Relaxed point defects in MgO (Fm-3m)

Each is one defect in a periodic cell, named by the atoms that it adds and removes. Nearby atoms may have rearranged, and its site needn't be the most stable one. Unless it was free, the lattice is the bulk crystal's, which may come from another functional.

Mg in place of one O atom (Mg40O38, charge +1, atomic moments summing to 0.4 μB), loosely relaxed in r2SCAN:
78
Lattice="-6.3067 4.2044 6.3067 -6.3067 -6.3067 4.2044 6.3067 4.2044 6.3067" pbc="T T T"
O -2.145 -2.121 2.101
O -0.151 -0.104 2.065
Mg -2.144 -0.001 2.092
Mg -4.228 -4.241 4.2
O -4.207 -2.109 4.201
Mg -2.117 -2.043 4.168
Mg -4.202 -0.01 4.187
O -2.106 0.027 4.194
Mg -0.005 0.032 4.179
O -4.196 2.084 4.163
Mg -2.108 2.116 4.192
O -0.035 2.138 4.234
Mg 1.902 2.39 4.537
Mg -4.199 2.012 6.196
O -4.242 4.094 6.154
Mg -6.319 -4.233 6.281
O -6.315 -2.102 6.3
Mg -4.186 -2.098 6.318
O -2 -1.987 6.265
Mg -6.295 -0.009 6.306
O -4.2 -0.019 6.288
Mg -2.084 0.033 6.293
O 0.029 0.059 6.296
O -6.319 2.093 6.288
O -2.12 2.121 6.32
Mg -0.066 2.128 6.376
O 2.083 2.145 6.403
Mg -4.571 3.84 8.039
O -8.419 -2.092 8.4
Mg -6.36 -2.053 8.396
Mg -2.13 -2.081 8.37
Mg -8.441 -0.005 8.405
O -6.33 0.001 8.395
Mg -4.196 0.016 8.4
O -2.1 0.017 8.395
Mg -0.011 0.014 8.4
Mg -6.417 2.021 8.406
O -4.232 2.023 8.382
Mg -2.116 2.109 8.417
O -0.026 2.124 8.427
Mg 2.083 2.102 8.433
Mg 0.019 4.218 8.42
O 2.101 4.217 8.42
O -2.092 4.279 8.428
O -4.243 -1.986 8.504
Mg -3.506 5.514 9.103
Mg -0.088 -2.096 10.416
Mg -8.434 -2.084 10.51
O -6.318 -2.081 10.526
O -2.135 -2.105 10.478
O -8.377 0.025 10.486
Mg -6.24 0.013 10.454
O -4.189 0.042 10.52
Mg -2.11 0.019 10.493
O -0.031 -0.006 10.482
O -6.291 2.122 10.496
Mg -4.197 2.125 10.504
O -2.108 2.121 10.503
Mg 0.012 2.087 10.515
O 0.013 4.21 10.513
O -4.188 4.288 10.516
O -2.126 6.281 10.472
Mg 0.027 6.309 10.499
Mg -4.207 -2.01 10.59
Mg -2.017 4.15 10.59
Mg -8.067 0.284 12.426
O -6.203 0.039 12.591
Mg -4.175 0.028 12.611
O -2.099 0.007 12.599
O -4.181 2.147 12.597
Mg -2.098 2.101 12.613
Mg -6.224 2.211 12.596
Mg -4.193 4.241 12.634
O -2.1 4.218 12.621
Mg -2.108 6.313 12.63
O -6.331 2.099 14.672
Mg -4.209 2.097 14.673
O -4.221 4.2 14.724

Mg in place of one O atom (Mg40O38, charge -1, atomic moments summing to 0.4 μB), relaxed in r2SCAN:
78
Lattice="-6.3067 4.2044 6.3067 -6.3067 -6.3067 4.2044 6.3067 4.2044 6.3067" pbc="T T T"
O -2.093 -2.078 2.061
Mg -2.1 0.019 2.095
O -0.055 -0.013 2.051
Mg -3.942 -3.94 3.879
O -4.152 -1.973 4.046
Mg 2.071 2.081 4.126
Mg -2.054 -2.045 4.192
Mg -4.195 0.015 4.2
O -2.096 0.026 4.198
Mg 0.031 0.042 4.173
O -4.228 2.087 4.211
Mg -2.188 2.116 4.303
O -0.165 2.145 4.357
Mg -4.894 -4.931 5.674
Mg -4.264 -2.15 6.279
O -2.096 -2.091 6.287
Mg -6.29 0.047 6.308
O -4.201 -0.003 6.298
Mg -2.11 -0.017 6.297
O -0.015 -0.003 6.309
O -6.311 2.097 6.302
Mg -4.224 2.111 6.329
Mg -0.028 2.114 6.331
O 2.084 2.121 6.271
O -6.514 -1.904 6.36
O -2.152 2.089 6.357
Mg -2.152 4.241 6.365
Mg -6.637 -3.841 6.614
Mg -8.326 0.019 8.333
Mg 2.12 2.17 8.322
O -8.449 -2.085 8.426
O -4.202 -2.068 8.439
Mg -2.124 -2.122 8.373
O -6.266 0.038 8.401
Mg -4.189 -0.026 8.397
O -2.086 -0.037 8.405
Mg 0.017 -0.038 8.391
O -4.177 2.001 8.442
Mg -1.988 1.983 8.428
O 0.066 2.035 8.403
Mg -6.295 2.127 8.409
Mg 0.057 4.182 8.421
O 2.112 4.233 8.37
Mg -6.313 -2.037 8.479
O -1.874 3.982 8.481
Mg -3.794 3.859 8.747
O -10.592 -2.121 10.421
O -8.279 0.058 10.358
O -6.304 -2.083 10.532
Mg -4.209 -2.094 10.486
O -2.122 -2.103 10.497
O -0.004 -0.07 10.454
Mg -6.29 0.008 10.507
O -4.203 -0.013 10.526
Mg -2.092 -0.028 10.518
O -2.095 2.047 10.531
O -6.291 2.121 10.506
O 0.044 4.214 10.528
O -2.069 6.313 10.532
Mg -0.005 6.304 10.487
Mg -4.215 2.011 10.591
Mg 0.044 2.058 10.553
Mg -2.009 4.205 10.573
O -4.16 4.035 10.666
Mg -0.062 8.353 12.543
Mg -8.467 -0.059 12.58
O -6.314 -0.007 12.602
Mg -4.232 -0.012 12.626
O -2.202 0.027 12.641
Mg -6.332 2.098 12.603
Mg -2.207 2.191 12.619
Mg -4.23 4.223 12.612
O -2.123 4.262 12.616
Mg -2.124 6.323 12.591
O -4.24 2.07 12.652
O -4.175 4.222 14.609
O -6.325 2.086 14.679
Mg -4.225 2.095 14.71

Mg in place of one O atom (Mg40O38, charge -3, atomic moments summing to 0.4 μB), loosely relaxed in r2SCAN:
78
Lattice="-6.3067 4.2044 6.3067 -6.3067 -6.3067 4.2044 6.3067 4.2044 6.3067" pbc="T T T"
O -2.145 -2.142 2.081
O -0.184 -0.184 2.094
Mg -2.144 -0.047 2.115
Mg -4.148 -4.231 4.002
O -4.222 -1.955 4.054
Mg -6.279 -6.276 4.239
Mg -2.127 -2.138 4.242
Mg -4.205 0.023 4.166
O -2.127 0.02 4.2
Mg 0.033 0.046 4.159
O -4.207 2.063 4.164
Mg -2.15 2.122 4.254
O -0.193 2.115 4.409
Mg 2.024 2.144 4.423
O -4.216 4.03 6.125
Mg -6.513 -4.217 6.344
Mg -4.187 -4.211 6.326
O -6.465 -1.952 6.273
Mg -4.186 -1.893 6.294
O -1.907 -1.919 6.303
Mg -6.341 0.031 6.275
Mg -2.05 0.045 6.288
O 0.046 0.045 6.33
O -4.197 0.061 6.285
O -6.288 2.079 6.325
Mg -4.212 2.074 6.29
O 0.023 4.212 6.34
O 4.19 4.21 6.323
O -2.145 2.091 6.357
Mg -0.052 2.132 6.366
O 2.1 2.128 6.374
O -8.429 -2.104 8.377
Mg -6.271 -2.139 8.361
Mg -2.136 -2.137 8.362
Mg -8.359 -0.025 8.356
O -6.262 0.012 8.355
Mg -4.194 0.025 8.417
O -2.119 0.024 8.386
Mg -0.03 -0.022 8.388
O -4.209 2.039 8.424
Mg -6.356 2.056 8.424
Mg -2.071 2.076 8.436
O 0.028 2.07 8.403
Mg 2.1 2.106 8.391
Mg -4.243 3.99 8.39
O -1.939 4.057 8.433
Mg 0.036 4.174 8.428
O 2.102 4.233 8.379
O -4.196 -1.929 8.596
O -8.205 -0.003 10.314
O -0.128 -0.001 10.387
Mg -6.248 -0.015 10.456
O -4.196 0.044 10.55
Mg -2.125 -0.015 10.477
O -6.275 2.088 10.51
Mg -4.2 2.087 10.544
O -2.121 2.08 10.512
Mg 0.019 2.073 10.535
O 0.019 4.232 10.505
Mg -2.132 4.251 10.474
Mg 0.024 6.325 10.54
Mg -8.444 -2.059 10.558
Mg -4.2 -2.056 10.55
O -1.971 6.314 10.636
O -4.189 4.064 10.665
Mg -8.185 0.033 12.544
O -6.232 0.008 12.609
Mg -4.201 0.004 12.613
O -2.167 -0.002 12.614
O -4.199 2.079 12.645
Mg -2.135 2.14 12.591
Mg -6.256 2.157 12.596
Mg -4.2 4.206 12.634
O -2.13 4.242 12.621
Mg -2.072 6.332 12.633
O -6.29 2.101 14.698
Mg -4.206 2.063 14.68
O -4.2 4.183 14.657
